Relaxed point defects in Bi3ScS6 (R-3)

Each is one defect in a periodic cell, named by the atoms that it adds and removes. Nearby atoms may have rearranged, and its site needn't be the most stable one. Unless it was free, the lattice is the bulk crystal's, which may come from another functional.

Nb in place of one Bi atom (Bi17NbS36Sc6, charge +2), loosely relaxed in r2SCAN+rVV10:
60
Lattice="5.8703 -10.1676 0 -5.8703 -10.1676 0 0 0 -13.0884" pbc="T T T"
Sc -0.027 -20.235 -13.056
S -0.749 -11.605 -12.327
S 2.16 -13.921 -12.242
S -1.291 -15.623 -12.054
S 0.987 -18.467 -11.46
S 0.763 -1.861 -11.518
Bi 0.921 -9.57 -11.371
Bi -2.823 -6.222 -11.359
S 3.938 -9.654 -11.321
Bi 1.898 -4.629 -11.319
Sc 0.003 -13.616 -10.92
Bi 4.069 -12.311 -10.458
Bi -2.989 -10.805 -10.473
Nb -1.012 -17.624 -10.407
S -1.216 -8.367 -10.36
S 2.251 -7.11 -10.311
S -0.698 -4.858 -10.334
S 0.551 -15.733 -9.565
S -2.159 -13.179 -9.564
S 1.352 -11.904 -9.554
Sc 0.026 -6.798 -8.748
S -0.901 -18.303 -8.142
S 4.552 -11.942 -7.911
S -3.692 -10.422 -7.936
S -2.028 -6.438 -7.264
S 1.312 -5.163 -7.264
S 0.744 -8.698 -7.193
Bi 0.939 -16.182 -6.953
Bi 1.845 -11.411 -6.979
Bi -2.821 -12.941 -6.929
Sc 0.009 -0.014 -6.567
Bi -1.899 -8.891 -6.15
Bi 2.787 -7.275 -6.114
Bi -0.872 -4.09 -6.111
S -1.315 -15.149 -5.915
S 2.018 -13.916 -5.931
S -0.747 -11.61 -5.884
S 3.712 -9.839 -5.266
S -4.55 -8.41 -5.257
S 0.817 -1.995 -5.165
Sc -0.037 -13.583 -4.352
S -1.321 -8.475 -3.558
S 2.219 -7.005 -3.519
S -0.772 -4.715 -3.503
S 1.318 -11.983 -2.889
S 0.713 -15.489 -2.785
S -2.068 -13.261 -2.783
Bi 3.089 -9.657 -2.649
Bi -3.97 -8.023 -2.642
Bi 0.911 -2.646 -2.525
Sc 0.01 -6.769 -2.165
Bi 2.782 -14.112 -1.759
Bi -0.879 -10.848 -1.815
Bi -1.897 -15.768 -1.734
S -0.742 -18.416 -1.624
S 4.519 -11.722 -1.384
S -3.803 -10.414 -1.414
S 0.863 -8.825 -0.846
S -2.195 -6.529 -0.81
S 1.333 -5.003 -0.798

Nb in place of one Bi atom (Bi17NbS36Sc6, atomic moments summing to 1.7 μB), loosely relaxed in r2SCAN+rVV10:
60
Lattice="5.8703 -10.1676 0 -5.8703 -10.1676 0 0 0 -13.0884" pbc="T T T"
Sc -0.005 -20.2 -13.015
S 2.139 -13.903 -12.267
S -0.765 -11.611 -12.292
S -1.313 -15.603 -12.108
S -4.719 -8.368 -11.455
S 0.746 -1.86 -11.535
S 3.892 -9.675 -11.411
Bi 0.938 -9.523 -11.325
Bi -2.841 -6.235 -11.327
Bi 1.905 -4.663 -11.289
Sc -0.016 -13.683 -10.906
Nb -0.966 -17.644 -10.468
Bi 4.037 -12.262 -10.495
Bi -3.049 -10.733 -10.501
S -1.239 -8.346 -10.321
S -0.687 -4.823 -10.284
S 2.189 -7.091 -10.239
S 0.659 -15.737 -9.583
S -2.179 -13.192 -9.566
S 1.335 -11.908 -9.562
Sc 0.044 -6.767 -8.751
S -0.878 -18.269 -8.03
S 4.546 -11.922 -7.929
S -3.695 -10.447 -7.933
S 0.74 -8.706 -7.208
S -2.027 -6.447 -7.228
S 1.3 -5.162 -7.202
Bi 0.893 -16.284 -6.98
Bi 1.861 -11.434 -6.993
Bi -2.831 -12.984 -6.95
Sc -0.028 -20.276 -6.62
Bi -1.878 -8.903 -6.159
Bi 2.82 -7.325 -6.159
Bi -0.905 -4.074 -6.119
S -1.31 -15.158 -5.902
S 2.021 -13.896 -5.948
S -0.741 -11.629 -5.913
S 3.705 -9.844 -5.231
S -4.527 -8.44 -5.244
S 0.777 -1.974 -5.185
Sc -0.014 -13.573 -4.368
S -1.308 -8.489 -3.569
S 2.212 -7.035 -3.52
S -0.768 -4.713 -3.521
S 1.31 -11.976 -2.866
S 0.723 -15.482 -2.795
S -2.055 -13.247 -2.796
Bi 3.084 -9.634 -2.621
Bi -3.924 -8.014 -2.633
Bi 0.888 -2.637 -2.561
Sc 0.02 -6.771 -2.171
Bi 2.781 -14.114 -1.755
Bi -0.892 -10.879 -1.754
Bi -1.919 -15.758 -1.727
S -0.729 -18.404 -1.629
S 4.545 -11.716 -1.397
S -3.798 -10.414 -1.442
S 0.839 -8.81 -0.812
S -2.189 -6.519 -0.835
S 1.315 -5.008 -0.804

Nb in place of one Bi atom (Bi17NbS36Sc6, charge -2), loosely relaxed in r2SCAN+rVV10:
60
Lattice="5.8703 -10.1676 0 -5.8703 -10.1676 0 0 0 -13.0884" pbc="T T T"
Sc 0.072 -20.126 -12.963
S 1.922 -14.108 -12.375
S -0.876 -11.715 -12.332
S -1.301 -15.639 -12.081
S 3.955 -9.196 -11.574
Bi 1.192 -10.084 -11.526
S 0.826 -1.752 -11.542
Bi 3.416 -12.184 -11.379
S -4.7 -8.366 -11.322
Bi -2.674 -6.386 -11.227
Bi 1.887 -4.529 -11.208
Sc -0.105 -13.774 -10.831
Bi -3.054 -10.616 -10.494
S -1.092 -8.302 -10.452
Nb -1.003 -17.487 -10.289
S -0.64 -4.782 -10.306
S 2.496 -6.758 -9.824
S 1.376 -12.117 -9.556
S 0.654 -15.754 -9.46
S -2.198 -13.167 -9.52
Sc 0.071 -6.744 -8.816
S -0.812 -18.269 -7.982
S 4.536 -11.92 -7.972
S -3.73 -10.437 -7.896
S 0.742 -8.716 -7.283
S -2.013 -6.409 -7.246
S 1.217 -5.098 -7.145
Bi 2.092 -11.431 -7.004
Bi -2.868 -12.959 -6.909
Bi 0.961 -16.319 -6.809
Sc 5.792 -10.206 -6.611
Bi -1.841 -8.903 -6.221
Bi 2.776 -7.291 -6.202
Bi -0.918 -3.919 -6.149
S -1.331 -15.143 -5.917
S 2.013 -13.843 -5.869
S -0.784 -11.608 -5.902
S 3.659 -9.832 -5.215
S -4.5 -8.521 -5.229
S 0.77 -1.958 -5.085
Sc -0.076 -13.533 -4.403
S -1.277 -8.481 -3.606
S 2.252 -7.056 -3.505
S -0.766 -4.724 -3.492
S 0.708 -15.509 -2.892
S 1.284 -11.984 -2.859
S -2.106 -13.293 -2.762
Bi -3.913 -8.026 -2.693
Bi 3.028 -9.609 -2.558
Bi 0.861 -2.725 -2.431
Sc 0.031 -6.78 -2.17
Bi 2.754 -14.212 -1.824
Bi -0.931 -10.889 -1.796
S -0.669 -18.43 -1.708
Bi -1.911 -15.8 -1.667
S -3.824 -10.406 -1.52
S 4.485 -11.756 -1.154
S 0.819 -8.879 -0.873
S -2.14 -6.515 -0.795
S 1.345 -5.051 -0.777

Nb in place of one Bi atom (Bi17NbS36Sc6, charge -4, atomic moments summing to 1.6 μB), loosely relaxed in r2SCAN+rVV10:
60
Lattice="5.8703 -10.1676 0 -5.8703 -10.1676 0 0 0 -13.0884" pbc="T T T"
Sc 0.086 -20.096 -12.964
S 1.901 -14.094 -12.389
S -0.907 -11.713 -12.297
S -1.277 -15.634 -12.106
S 3.931 -9.2 -11.604
S 0.882 -1.714 -11.553
Bi 3.382 -12.131 -11.506
Bi 1.173 -10.036 -11.495
S -4.602 -8.359 -11.363
Bi -2.68 -6.333 -11.217
Bi 1.919 -4.557 -11.197
Sc -0.121 -13.753 -10.851
Bi -2.991 -10.633 -10.496
Nb -0.917 -17.495 -10.392
S -1.091 -8.261 -10.445
S -0.603 -4.752 -10.26
S 2.444 -6.767 -9.861
S 0.754 -15.686 -9.482
S -2.215 -13.2 -9.502
S 1.326 -12.069 -9.525
Sc 0.127 -6.731 -8.832
S -0.767 -18.285 -7.994
S 4.512 -11.929 -7.972
S -3.724 -10.481 -7.88
S 0.772 -8.738 -7.297
S -2.005 -6.426 -7.251
S 1.237 -5.133 -7.084
Bi 2.083 -11.467 -6.993
Bi 0.944 -16.264 -6.882
Bi -2.868 -12.965 -6.873
Sc 5.777 -10.219 -6.612
Bi -1.863 -8.898 -6.213
Bi 2.851 -7.4 -6.246
Bi -0.883 -3.943 -6.137
S -0.78 -11.62 -5.881
S -1.317 -15.156 -5.845
S 2.005 -13.872 -5.82
S -4.495 -8.473 -5.279
S 3.693 -9.818 -5.214
S 0.791 -1.98 -5.125
Sc -0.081 -13.509 -4.327
S -1.233 -8.546 -3.622
S 2.176 -7.13 -3.532
S -0.817 -4.758 -3.519
S 0.678 -15.468 -2.782
S 1.268 -11.967 -2.794
S -2.071 -13.27 -2.662
Bi -3.92 -7.829 -2.738
Bi 2.873 -9.601 -2.426
Bi 1.035 -2.801 -2.417
Sc -0.014 -6.782 -2.179
S -0.568 -18.446 -1.789
Bi 2.827 -14.171 -1.846
Bi -1.111 -10.824 -1.807
Bi -2.032 -16.107 -1.693
S -3.897 -10.414 -1.632
S 4.456 -11.732 -1.08
S 0.799 -8.826 -0.838
S -2.168 -6.526 -0.807
S 1.253 -5.036 -0.781

Nb in place of one Bi atom (Bi17NbS36Sc6, charge -3, atomic moments summing to 2.3 μB), loosely relaxed in r2SCAN+rVV10:
60
Lattice="5.8703 -10.1676 0 -5.8703 -10.1676 0 0 0 -13.0884" pbc="T T T"
Sc 0.031 -20.096 -12.898
S 1.887 -14.13 -12.385
S -0.929 -11.732 -12.313
S -1.328 -15.64 -12.173
S 0.868 -1.737 -11.564
Bi 1.213 -9.977 -11.51
S 3.918 -9.285 -11.457
Bi 3.391 -12.158 -11.392
S -4.608 -8.357 -11.363
Bi -2.666 -6.351 -11.197
Bi 1.895 -4.562 -11.181
Sc -0.149 -13.812 -10.863
Bi -3.039 -10.605 -10.51
Nb -0.922 -17.442 -10.372
S -1.114 -8.283 -10.41
S -0.623 -4.739 -10.24
S 2.43 -6.763 -9.858
S 1.325 -12.08 -9.573
S 0.762 -15.693 -9.463
S -2.221 -13.205 -9.505
Sc 0.115 -6.725 -8.832
S -0.748 -18.305 -7.97
S 4.541 -11.933 -7.976
S -3.727 -10.467 -7.885
S 0.76 -8.717 -7.273
S -2.013 -6.428 -7.236
S 1.241 -5.137 -7.073
Bi 2.083 -11.461 -7.036
Bi 0.942 -16.316 -6.874
Bi -2.856 -12.979 -6.899
Sc 5.797 -10.21 -6.615
Bi -1.86 -8.9 -6.207
Bi 2.843 -7.371 -6.24
Bi -0.895 -3.938 -6.146
S -1.315 -15.151 -5.881
S 2.022 -13.847 -5.865
S -0.76 -11.615 -5.941
S 3.68 -9.848 -5.205
S -4.503 -8.515 -5.219
S 0.76 -1.975 -5.072
Sc -0.062 -13.5 -4.396
S -1.306 -8.497 -3.595
S 2.183 -7.122 -3.556
S -0.785 -4.717 -3.497
S 0.724 -15.48 -2.902
S -2.105 -13.242 -2.792
S 1.27 -11.973 -2.824
Bi -3.919 -8.018 -2.675
Bi 2.978 -9.587 -2.554
Bi 0.846 -2.74 -2.416
Sc 0.019 -6.779 -2.178
Bi -1.874 -15.789 -1.756
Bi 2.773 -14.204 -1.801
S -0.694 -18.411 -1.679
Bi -0.981 -10.905 -1.749
S -3.868 -10.397 -1.52
S 4.491 -11.754 -1.153
S 0.81 -8.851 -0.872
S -2.145 -6.508 -0.803
S 1.357 -5.068 -0.817

Nb in place of one Bi atom (Bi17NbS36Sc6, charge -1, atomic moments summing to 2.4 μB), loosely relaxed in r2SCAN+rVV10:
60
Lattice="5.8703 -10.1676 0 -5.8703 -10.1676 0 0 0 -13.0884" pbc="T T T"
Sc -0.028 -20.149 -12.986
S 2.108 -13.909 -12.269
S -0.777 -11.608 -12.28
S -1.319 -15.61 -12.184
S 0.726 -1.838 -11.538
S 3.874 -9.668 -11.391
S -4.7 -8.372 -11.429
Bi 0.941 -9.531 -11.313
Bi -2.838 -6.221 -11.309
Bi 1.926 -4.659 -11.301
Sc -0.065 -13.722 -10.911
Bi 4.012 -12.231 -10.5
Bi -3.114 -10.627 -10.512
Nb -0.993 -17.58 -10.438
S -1.234 -8.328 -10.326
S -0.67 -4.816 -10.286
S 2.201 -7.063 -10.217
S 0.646 -15.73 -9.559
S -2.212 -13.216 -9.582
S 1.306 -11.925 -9.568
Sc 0.041 -6.751 -8.76
S -0.801 -18.334 -8.024
S 4.548 -11.924 -7.938
S -3.682 -10.459 -7.923
S 0.743 -8.713 -7.235
S -2.025 -6.455 -7.22
S 1.3 -5.172 -7.185
Bi 0.881 -16.327 -6.956
Bi -2.82 -13.026 -6.979
Bi 1.862 -11.441 -7.015
Sc -0.016 -20.293 -6.61
Bi -1.864 -8.913 -6.159
Bi 2.842 -7.367 -6.176
Bi -0.903 -4.067 -6.121
S 2.024 -13.891 -5.964
S -1.307 -15.177 -5.871
S -0.728 -11.638 -5.942
S 3.707 -9.87 -5.22
S -4.51 -8.464 -5.221
S 0.788 -1.997 -5.183
Sc 0.003 -13.558 -4.375
S -1.319 -8.494 -3.56
S 2.166 -7.101 -3.563
S -0.775 -4.718 -3.523
S 1.312 -11.966 -2.856
S 0.753 -15.468 -2.818
S -2.038 -13.203 -2.811
Bi 3.069 -9.621 -2.616
Bi -3.919 -8.021 -2.613
Bi 0.874 -2.646 -2.546
Sc 0.028 -6.776 -2.172
Bi -1.871 -15.727 -1.77
Bi 2.794 -14.107 -1.737
Bi -0.904 -10.884 -1.735
S -0.731 -18.384 -1.633
S 4.555 -11.707 -1.392
S -3.813 -10.413 -1.428
S 0.857 -8.798 -0.793
S -2.178 -6.51 -0.823
S 1.336 -5.006 -0.84

Nb in place of one Bi atom (Bi17NbS36Sc6, charge +1, atomic moments summing to 0.9 μB), loosely relaxed in r2SCAN+rVV10:
60
Lattice="5.8703 -10.1676 0 -5.8703 -10.1676 0 0 0 -13.0884" pbc="T T T"
Sc -0.033 -20.227 -13.038
S -0.747 -11.604 -12.313
S 2.149 -13.919 -12.247
S -1.31 -15.584 -12.089
S 1.052 -18.509 -11.457
S 0.757 -1.866 -11.53
S 3.94 -9.67 -11.348
Bi 0.945 -9.557 -11.35
Bi -2.824 -6.226 -11.344
Bi 1.895 -4.651 -11.314
Sc -0.009 -13.637 -10.913
Bi 4.053 -12.264 -10.476
Bi -3.013 -10.793 -10.483
Nb -0.948 -17.572 -10.427
S -1.216 -8.373 -10.354
S 2.256 -7.102 -10.286
S -0.694 -4.862 -10.333
S 0.586 -15.732 -9.556
S -2.17 -13.184 -9.56
S 1.347 -11.912 -9.555
Sc 0.04 -6.79 -8.761
S -0.876 -18.274 -8.055
S 4.557 -11.945 -7.916
S -3.696 -10.432 -7.934
S -2.033 -6.454 -7.274
S 1.305 -5.161 -7.254
S 0.737 -8.703 -7.205
Bi 1.865 -11.432 -6.979
Bi 0.885 -16.279 -6.938
Bi -2.837 -12.957 -6.932
Sc 5.847 -10.129 -6.606
Bi -1.885 -8.896 -6.156
Bi 2.799 -7.306 -6.144
Bi -0.901 -4.088 -6.122
S -1.318 -15.151 -5.895
S 2.022 -13.901 -5.934
S -0.743 -11.62 -5.9
S 3.702 -9.841 -5.244
S -4.537 -8.446 -5.23
S 0.779 -1.987 -5.185
Sc -0.019 -13.572 -4.36
S -1.312 -8.474 -3.56
S 2.213 -7.012 -3.522
S -0.776 -4.716 -3.509
S 1.313 -11.975 -2.868
S 0.719 -15.486 -2.791
S -2.065 -13.253 -2.794
Bi 3.085 -9.637 -2.634
Bi -3.948 -8.023 -2.624
Bi 0.892 -2.639 -2.559
Sc 0.021 -6.767 -2.164
Bi 2.781 -14.109 -1.754
Bi -0.89 -10.857 -1.793
Bi -1.912 -15.756 -1.737
S -0.738 -18.409 -1.63
S 4.53 -11.72 -1.405
S -3.805 -10.417 -1.424
S 0.849 -8.819 -0.828
S -2.184 -6.516 -0.808
S 1.326 -4.998 -0.805

Nb in place of one Bi atom (Bi17NbS36Sc6, charge +2), relaxed in HSE06:
60
Lattice="5.8703 -10.1676 0 -5.8703 -10.1676 0 0 0 -13.0884" pbc="T T T"
Sc -0.036 -20.228 -13.06
S -0.729 -11.589 -12.314
S 2.164 -13.929 -12.241
S -1.296 -15.625 -12.037
S 0.949 -18.44 -11.457
S 0.763 -1.839 -11.501
Bi 0.898 -9.555 -11.393
Bi -2.784 -6.201 -11.381
S 3.942 -9.643 -11.308
Bi 1.898 -4.671 -11.337
Sc 0.006 -13.62 -10.92
Nb -1.001 -17.624 -10.398
Bi 4.086 -12.264 -10.432
Bi -3.016 -10.817 -10.44
S -1.195 -8.356 -10.369
S 2.261 -7.11 -10.33
S -0.685 -4.869 -10.349
S 0.515 -15.741 -9.566
S -2.157 -13.163 -9.567
S 1.375 -11.912 -9.564
Sc 0.042 -6.801 -8.741
S -0.892 -18.298 -8.171
S 4.532 -11.93 -7.897
S -3.686 -10.452 -7.914
S 0.746 -8.688 -7.161
S -2.012 -6.444 -7.239
S 1.305 -5.17 -7.229
Bi 0.909 -16.159 -6.971
Bi 1.828 -11.442 -7.008
Bi -2.792 -12.932 -6.94
Sc -5.863 -10.175 -6.567
Bi -1.892 -8.858 -6.129
Bi 2.765 -7.294 -6.096
Bi -0.845 -4.106 -6.094
S 1.995 -13.921 -5.961
S -1.312 -15.15 -5.921
S -0.744 -11.624 -5.9
S 3.713 -9.824 -5.269
S -4.529 -8.419 -5.264
S 0.798 -2.007 -5.176
Sc -0.04 -13.587 -4.348
S -1.339 -8.468 -3.546
S 2.222 -7.027 -3.51
S -0.747 -4.707 -3.495
S 1.303 -11.988 -2.869
S 0.711 -15.484 -2.769
S -2.056 -13.276 -2.761
Bi 3.122 -9.648 -2.668
Bi -3.97 -8.051 -2.656
Bi 0.888 -2.637 -2.546
Sc 0.012 -6.772 -2.162
Bi -0.863 -10.87 -1.794
Bi -1.896 -15.753 -1.727
Bi 2.745 -14.124 -1.743
S -0.745 -18.42 -1.648
S 4.535 -11.716 -1.421
S -3.828 -10.41 -1.449
S 0.834 -8.846 -0.859
S -2.194 -6.499 -0.819
S 1.353 -5.02 -0.804

Nb in place of one Bi atom (Bi17NbS36Sc6, charge +1, atomic moments summing to 0.8 μB), relaxed in HSE06:
60
Lattice="5.8703 -10.1676 0 -5.8703 -10.1676 0 0 0 -13.0884" pbc="T T T"
Sc -0.041 -20.228 -13.046
S -0.729 -11.58 -12.301
S 2.157 -13.929 -12.249
S -1.305 -15.591 -12.082
S 1.015 -18.483 -11.453
S 0.757 -1.846 -11.508
Bi 0.917 -9.533 -11.372
Bi -2.774 -6.204 -11.367
S 3.938 -9.665 -11.343
Bi 1.896 -4.697 -11.329
Sc -0.002 -13.63 -10.924
Nb -0.924 -17.558 -10.436
Bi 4.058 -12.204 -10.449
Bi -3.04 -10.808 -10.441
S -1.202 -8.361 -10.356
S 2.274 -7.105 -10.287
S -0.68 -4.879 -10.348
S 0.545 -15.732 -9.559
S -2.164 -13.17 -9.562
S 1.361 -11.91 -9.566
Sc 0.056 -6.793 -8.75
S -0.87 -18.261 -8.069
S 4.535 -11.93 -7.9
S -3.691 -10.463 -7.908
S -2.017 -6.458 -7.252
S 0.743 -8.696 -7.176
S 1.298 -5.164 -7.221
Bi 0.835 -16.279 -6.963
Bi 1.851 -11.478 -6.997
Bi -2.805 -12.945 -6.941
Sc 5.839 -10.12 -6.608
Bi -1.872 -8.858 -6.14
Bi 2.78 -7.329 -6.13
Bi -0.874 -4.105 -6.106
S 2.005 -13.905 -5.957
S -1.316 -15.155 -5.9
S -0.743 -11.633 -5.912
S 3.7 -9.827 -5.241
S -4.515 -8.453 -5.24
S 0.758 -1.996 -5.196
Sc -0.015 -13.578 -4.359
S -1.334 -8.464 -3.55
S 2.215 -7.04 -3.515
S -0.751 -4.71 -3.503
S 0.718 -15.479 -2.773
S -2.046 -13.268 -2.771
S 1.298 -11.979 -2.846
Bi 3.115 -9.624 -2.649
Bi -3.954 -8.049 -2.644
Bi 0.871 -2.631 -2.586
Sc 0.023 -6.77 -2.165
Bi -0.875 -10.88 -1.774
Bi -1.914 -15.743 -1.731
Bi 2.743 -14.123 -1.741
S -0.738 -18.41 -1.641
S -3.831 -10.412 -1.465
S 4.549 -11.718 -1.445
S 0.817 -8.838 -0.841
S -2.182 -6.492 -0.814
S 1.349 -5.024 -0.808

Nb in place of one Bi atom (Bi17NbS36Sc6, atomic moments summing to 1.6 μB), relaxed in HSE06:
60
Lattice="5.8703 -10.1676 0 -5.8703 -10.1676 0 0 0 -13.0884" pbc="T T T"
Sc -0.005 -20.209 -13.029
S 2.138 -13.921 -12.264
S -0.747 -11.588 -12.28
S -1.32 -15.598 -12.097
S -4.725 -8.375 -11.452
S 0.744 -1.847 -11.514
S 3.901 -9.685 -11.4
Bi 0.914 -9.493 -11.344
Bi -2.815 -6.231 -11.349
Bi 1.89 -4.707 -11.294
Sc -0.011 -13.67 -10.904
Nb -0.948 -17.641 -10.49
Bi 4.044 -12.225 -10.468
Bi -3.083 -10.737 -10.466
S -1.233 -8.342 -10.323
S -0.686 -4.845 -10.306
S 2.194 -7.106 -10.246
S 0.643 -15.744 -9.594
S -2.175 -13.17 -9.57
S 1.351 -11.906 -9.572
Sc 0.047 -6.765 -8.746
S -0.881 -18.256 -8.046
S 4.529 -11.9 -7.917
S -3.701 -10.466 -7.917
S 0.745 -8.692 -7.185
S -2.014 -6.446 -7.209
S 1.302 -5.162 -7.192
Bi 0.841 -16.275 -7.013
Bi -2.794 -12.966 -6.971
Bi 1.85 -11.475 -7.012
Sc -0.034 -20.261 -6.618
Bi -1.873 -8.858 -6.141
Bi 2.8 -7.351 -6.141
Bi -0.867 -4.084 -6.105
S 2.008 -13.893 -5.963
S -1.309 -15.15 -5.909
S -0.74 -11.638 -5.927
S 3.703 -9.833 -5.22
S -4.504 -8.449 -5.243
S 0.752 -1.979 -5.195
Sc -0.01 -13.574 -4.364
S -1.327 -8.47 -3.559
S 2.212 -7.059 -3.507
S -0.741 -4.71 -3.517
S 0.719 -15.475 -2.772
S -2.032 -13.266 -2.76
S 1.3 -11.979 -2.84
Bi 3.114 -9.612 -2.63
Bi -3.925 -8.037 -2.646
Bi 0.87 -2.633 -2.595
Sc 0.023 -6.77 -2.165
Bi -1.916 -15.745 -1.707
Bi 2.747 -14.13 -1.736
Bi -0.877 -10.905 -1.738
S -0.727 -18.405 -1.637
S -3.825 -10.418 -1.495
S 4.572 -11.715 -1.449
S 0.805 -8.827 -0.817
S -2.186 -6.494 -0.84
S 1.344 -5.029 -0.799

Nb in place of one Bi atom (Bi17NbS36Sc6, charge -1, atomic moments summing to 2.3 μB), relaxed in HSE06:
60
Lattice="5.8703 -10.1676 0 -5.8703 -10.1676 0 0 0 -13.0884" pbc="T T T"
Sc -0.023 -20.156 -12.986
S 2.11 -13.925 -12.265
S -0.747 -11.581 -12.272
S -1.321 -15.59 -12.194
S 0.719 -1.82 -11.512
S 3.862 -9.687 -11.396
S -4.671 -8.414 -11.4
Bi 0.912 -9.5 -11.339
Bi -2.813 -6.225 -11.329
Bi 1.922 -4.7 -11.302
Sc -0.055 -13.704 -10.904
Nb -0.998 -17.594 -10.472
Bi 4.02 -12.193 -10.48
Bi -3.159 -10.602 -10.484
S -1.235 -8.322 -10.32
S -0.669 -4.839 -10.309
S 2.198 -7.081 -10.231
S 0.637 -15.74 -9.583
S -2.201 -13.208 -9.586
S 1.317 -11.916 -9.579
Sc 0.049 -6.746 -8.754
S -0.814 -18.318 -8.013
S 4.535 -11.902 -7.926
S -3.691 -10.478 -7.911
S 0.748 -8.703 -7.215
S -2.014 -6.457 -7.204
S 1.301 -5.17 -7.173
Bi 0.817 -16.324 -7.012
Bi -2.777 -13.014 -7.014
Bi 1.851 -11.491 -7.029
Sc -0.022 -20.28 -6.605
Bi 2.815 -7.402 -6.158
Bi -1.866 -8.864 -6.142
Bi -0.862 -4.075 -6.103
S 2.017 -13.89 -5.969
S -0.728 -11.652 -5.959
S -1.305 -15.169 -5.887
S 3.704 -9.851 -5.209
S -4.487 -8.472 -5.222
S 0.757 -2.004 -5.189
Sc 0.009 -13.559 -4.377
S -1.335 -8.472 -3.553
S 2.168 -7.125 -3.55
S -0.75 -4.709 -3.516
S 0.745 -15.459 -2.788
S -2.009 -13.222 -2.769
S 1.303 -11.967 -2.835
Bi 3.098 -9.593 -2.62
Bi -3.916 -8.047 -2.63
Bi 0.856 -2.643 -2.577
Sc 0.032 -6.771 -2.169
Bi -1.87 -15.709 -1.735
Bi 2.76 -14.118 -1.719
Bi -0.882 -10.913 -1.719
S -0.728 -18.383 -1.629
S -3.835 -10.417 -1.479
S 4.588 -11.709 -1.435
S 0.818 -8.808 -0.803
S -2.175 -6.48 -0.831
S 1.36 -5.027 -0.832

Nb in place of one Bi atom (Bi17NbS36Sc6, charge -2), relaxed in HSE06:
60
Lattice="5.8703 -10.1676 0 -5.8703 -10.1676 0 0 0 -13.0884" pbc="T T T"
Sc 0.06 -20.12 -12.963
S 1.904 -14.114 -12.382
S -0.868 -11.678 -12.327
S -1.297 -15.627 -12.084
Bi 1.219 -10.059 -11.565
S 0.834 -1.746 -11.562
S 3.966 -9.215 -11.541
Bi 3.395 -12.171 -11.415
S -4.702 -8.369 -11.309
Bi -2.636 -6.414 -11.247
Bi 1.899 -4.557 -11.191
Sc -0.122 -13.74 -10.861
Bi -3.124 -10.593 -10.487
S -1.084 -8.297 -10.452
Nb -1.017 -17.454 -10.299
S -0.617 -4.8 -10.318
S 2.489 -6.758 -9.827
S 1.405 -12.105 -9.582
S 0.615 -15.73 -9.466
S -2.198 -13.14 -9.525
Sc 0.071 -6.74 -8.803
S -0.796 -18.271 -7.963
S 4.543 -11.954 -7.921
S -3.75 -10.466 -7.883
S 0.73 -8.703 -7.258
S -2.023 -6.424 -7.249
S 1.226 -5.111 -7.133
Bi 2.112 -11.496 -7.01
Bi 0.874 -16.313 -6.876
Bi -2.813 -12.928 -6.927
Sc 5.789 -10.204 -6.589
Bi -1.852 -8.847 -6.2
Bi 2.761 -7.342 -6.219
Bi -0.865 -3.947 -6.113
S -1.324 -15.143 -5.913
S 2.01 -13.844 -5.873
S -0.793 -11.615 -5.898
S 3.646 -9.823 -5.23
S -4.506 -8.52 -5.224
S 0.74 -1.981 -5.061
Sc -0.071 -13.528 -4.39
S -1.303 -8.45 -3.599
S 2.254 -7.072 -3.516
S -0.745 -4.723 -3.461
S 0.721 -15.495 -2.883
S 1.282 -11.994 -2.839
S -2.091 -13.303 -2.744
Bi -3.913 -8.055 -2.698
Bi 3.055 -9.564 -2.587
Bi 0.824 -2.721 -2.43
Sc 0.05 -6.785 -2.159
Bi 2.73 -14.227 -1.805
Bi -0.902 -10.923 -1.782
S -0.682 -18.425 -1.705
Bi -1.911 -15.76 -1.654
S -3.842 -10.404 -1.549
S 4.506 -11.745 -1.191
S 0.823 -8.902 -0.905
S -2.126 -6.505 -0.791
S 1.383 -5.082 -0.771

Nb in place of one Bi atom (Bi17NbS36Sc6, charge -3, atomic moments summing to 2.3 μB), relaxed in HSE06:
60
Lattice="5.8703 -10.1676 0 -5.8703 -10.1676 0 0 0 -13.0884" pbc="T T T"
Sc 0.022 -20.094 -12.918
S 1.894 -14.126 -12.378
S -0.907 -11.704 -12.306
S -1.323 -15.607 -12.171
Bi 1.253 -9.969 -11.556
S 0.85 -1.715 -11.566
S 3.928 -9.282 -11.456
Bi 3.35 -12.119 -11.408
S -4.612 -8.361 -11.355
Bi -2.635 -6.382 -11.214
Bi 1.896 -4.582 -11.172
Sc -0.139 -13.79 -10.861
Bi -3.098 -10.585 -10.502
Nb -0.92 -17.426 -10.381
S -1.093 -8.28 -10.417
S -0.613 -4.759 -10.252
S 2.421 -6.764 -9.894
S 1.35 -12.063 -9.582
S 0.747 -15.682 -9.467
S -2.218 -13.187 -9.518
Sc 0.114 -6.72 -8.812
S -0.74 -18.294 -7.961
S 4.545 -11.949 -7.934
S -3.733 -10.484 -7.878
S 0.759 -8.706 -7.249
S -2.008 -6.436 -7.224
S 1.245 -5.133 -7.077
Bi 2.103 -11.512 -7.043
Bi 0.87 -16.317 -6.915
Bi -2.812 -12.953 -6.926
Sc 5.804 -10.208 -6.601
Bi -1.869 -8.851 -6.193
Bi 2.802 -7.399 -6.228
Bi -0.855 -3.952 -6.118
S -1.309 -15.142 -5.895
S 2.022 -13.844 -5.874
S -0.77 -11.625 -5.933
S 3.672 -9.831 -5.221
S -4.489 -8.532 -5.215
S 0.738 -1.995 -5.06
Sc -0.052 -13.506 -4.395
S -1.342 -8.461 -3.59
S 2.167 -7.153 -3.569
S -0.77 -4.716 -3.475
S 0.722 -15.481 -2.886
S -2.082 -13.262 -2.762
S 1.262 -11.984 -2.809
Bi -3.913 -8.063 -2.683
Bi 3.015 -9.553 -2.58
Bi 0.802 -2.735 -2.414
Sc 0.024 -6.783 -2.17
Bi 2.729 -14.224 -1.779
S -0.717 -18.411 -1.681
Bi -1.88 -15.751 -1.714
Bi -0.949 -10.955 -1.73
S -3.881 -10.402 -1.541
S 4.509 -11.758 -1.174
S 0.817 -8.881 -0.904
S -2.141 -6.498 -0.8
S 1.381 -5.089 -0.82
